Relaxed point defects in WCo7 (P-6m2)

Each is one defect in a periodic cell, named by the atoms that it adds and removes. Nearby atoms may have rearranged, and its site needn't be the most stable one. Unless it was free, the lattice is the bulk crystal's, which may come from another functional.

One interstitial Ne atom (Co63NeW9, net moment 86.4 μB), relaxed in r2SCAN with the lattice free:
73
Lattice="7.6079 4.3763 0.0039 -0.0139 8.7768 -0.0039 0.0094 -0.0054 12.3198" pbc="T T T"
Co 5.023 4.34 0.017
Co 1.269 6.639 0.013
Co 3.156 3.161 1.947
Co 1.356 8.844 1.944
Co 7.12 7.579 1.961
Co 3.734 9.534 2.037
Co 1.235 5.007 2.052
Co 4.007 5.203 2.062
Co 6.418 5.185 2.055
Co 0.013 7.086 2.058
Co 4.928 7.32 2.051
Co 6.248 9.607 2.051
Co 2.604 7.025 2.166
Co 5.341 11.767 2.166
Ne 1.318 2.16 2.257
Co 3.808 2.196 4.117
Co -0.001 4.379 4.11
Co 1.263 6.567 4.147
Co 6.345 6.569 4.114
Co 2.518 8.762 4.114
W 5.053 8.773 4.147
W 2.547 4.407 4.173
Co 5.082 4.38 4.151
Co 3.823 6.578 4.186
Co 6.339 10.935 4.186
W 7.581 13.126 4.173
Co 1.225 2.214 4.499
Co 2.605 2.874 6.237
Co 5.092 2.924 6.193
Co 1.216 5.123 6.176
Co 3.855 5.126 6.188
Co 6.309 5.143 6.18
Co 0.005 7.257 6.185
Co 2.529 7.286 6.189
Co 5.072 7.257 6.181
Co 1.329 9.465 6.233
Co 3.764 9.517 6.175
Co 6.375 9.514 6.181
Co 7.55 7.331 6.289
Co 1.262 2.192 8.221
Co 0 4.396 8.237
W 2.528 4.393 8.217
Co 5.066 4.36 8.199
W 7.597 4.372 8.221
Co 1.273 6.591 8.195
Co 3.801 6.573 8.211
Co 6.33 6.56 8.241
Co 2.544 8.755 8.212
W 5.077 8.759 8.204
Co 3.814 10.954 8.212
Co 6.332 10.956 8.211
Co 2.562 2.877 10.234
Co 5.092 2.925 10.194
Co 3.87 5.128 10.249
Co 6.28 5.129 10.242
Co 1.214 5.155 10.238
Co 0.01 7.243 10.245
Co 2.529 7.286 10.19
Co 5.053 7.261 10.242
Co 7.577 7.315 10.231
Co 1.306 9.501 10.23
Co 3.755 9.522 10.238
Co 6.362 9.528 10.242
Co 1.26 2.194 12.12
W 2.512 4.436 12.207
W 7.551 4.365 12.211
Co 2.561 8.755 12.24
Co 3.822 10.939 12.24
Co 0.013 4.416 12.276
Co 6.319 6.538 12.28
Co 3.797 6.579 12.275
W 5.082 8.756 12.261
Co 6.324 10.957 12.275
